Relaxed crystal structures

TiTa3Fe4Sb4 (P-43m), relaxed in r2SCAN:
{"group": "P-43m", "cell": {"a": 5.915}, "sites": [["Ti", "1a", 0, 0, 0], ["Ta", "3c", 0, 0.5, 0.5], ["Sb", "1b", 0.5, 0.5, 0.5], ["Sb", "3d", 0.5, 0, 0], ["Fe", "4e", 0.2524, 0.2524, 0.2524]]}

Hf2FeCoSb2 (P-4m2), relaxed in r2SCAN:
{"group": "P-4m2", "cell": {"a": 4.295, "c": 6.083}, "sites": [["Fe", "1a", 0, 0, 0], ["Co", "1c", 0.5, 0.5, 0.5], ["Hf", "2g", 0, 0.5, 0.2603], ["Sb", "2g", 0, 0.5, 0.7564]]}

Ti2FeSb2 (P-6m2), relaxed in r2SCAN:
{"group": "P-6m2", "cell": {"a": 4.335, "c": 5.751}, "sites": [["Ti", "2g", 0, 0, 0.2485], ["Sb", "1c", "1/3", "2/3", 0], ["Fe", "1e", "2/3", "1/3", 0], ["Sb", "1f", "2/3", "1/3", 0.5]]}

Ta2FeCoSb2 (P-4m2), relaxed in r2SCAN:
{"group": "P-4m2", "cell": {"a": 4.187, "c": 5.924}, "sites": [["Fe", "1a", 0, 0, 0], ["Co", "1c", 0.5, 0.5, 0.5], ["Ta", "2g", 0, 0.5, 0.246], ["Sb", "2g", 0, 0.5, 0.7477]]}

HfTiFe2Sb2 (P-4m2), relaxed in r2SCAN:
{"group": "P-4m2", "cell": {"a": 4.298, "c": 6.055}, "sites": [["Hf", "1a", 0, 0, 0], ["Ti", "1c", 0.5, 0.5, 0.5], ["Sb", "1d", 0, 0, 0.5], ["Sb", "1b", 0.5, 0.5, 0], ["Fe", "2g", 0, 0.5, 0.2597]]}

HfTi3Fe4Sb4 (P-43m), relaxed in r2SCAN:
{"group": "P-43m", "cell": {"a": 6.034}, "sites": [["Hf", "1a", 0, 0, 0], ["Ti", "3c", 0, 0.5, 0.5], ["Sb", "1b", 0.5, 0.5, 0.5], ["Sb", "3d", 0.5, 0, 0], ["Fe", "4e", 0.2541, 0.2541, 0.2541]]}

ScTi3Fe4Sb4 (P-43m), relaxed in r2SCAN:
{"group": "P-43m", "cell": {"a": 6.067}, "sites": [["Sc", "1a", 0, 0, 0], ["Ti", "3c", 0, 0.5, 0.5], ["Sb", "1b", 0.5, 0.5, 0.5], ["Sb", "3d", 0.5, 0, 0], ["Fe", "4e", 0.2575, 0.2575, 0.2575]]}

ZrTi3Fe4Sb4 (P-43m), relaxed in r2SCAN:
{"group": "P-43m", "cell": {"a": 6.05}, "sites": [["Zr", "1a", 0, 0, 0], ["Ti", "3c", 0, 0.5, 0.5], ["Sb", "1b", 0.5, 0.5, 0.5], ["Sb", "3d", 0.5, 0, 0], ["Fe", "4e", 0.2549, 0.2549, 0.2549]]}

HfTi3Fe4Sb4 (I-42m), relaxed in r2SCAN:
{"group": "I-42m", "cell": {"a": 6.033, "c": 12.071}, "sites": [["Hf", "2a", 0, 0, 0], ["Ti", "2b", 0, 0, 0.5], ["Ti", "4d", 0, 0.5, 0.25], ["Sb", "4c", 0, 0.5, 0], ["Sb", "4e", 0, 0, 0.2495], ["Fe", "8i", 0.2547, 0.2547, 0.127]]}

HfTi3Fe4Sb4 (Pm), relaxed in r2SCAN:
{"group": "Pm", "cell": {"a": 6.672, "b": 4.271, "c": 7.31, "beta": 90.04}, "sites": [["Hf", "1a", 0.02, 0, 0.69], ["Ti", "1b", 0.5182, 0.5, 0.1995], ["Ti", "1b", 1.0142, 0.5, 0.2208], ["Ti", "1a", 0.5143, 0, 0.7206], ["Fe", "1a", 0.1463, 0, 0.036], ["Fe", "1b", 0.3798, 0.5, 0.5356], ["Fe", "1b", 0.8818, 0.5, 0.8897], ["Fe", "1a", 0.6499, 0, 0.3866], ["Sb", "1a", 0.759, 0, 0.0499], ["Sb", "1b", 0.764, 0.5, 0.5495], ["Sb", "1b", 0.2742, 0.5, 0.8748], ["Sb", "1a", 0.267, 0, 0.363]]}
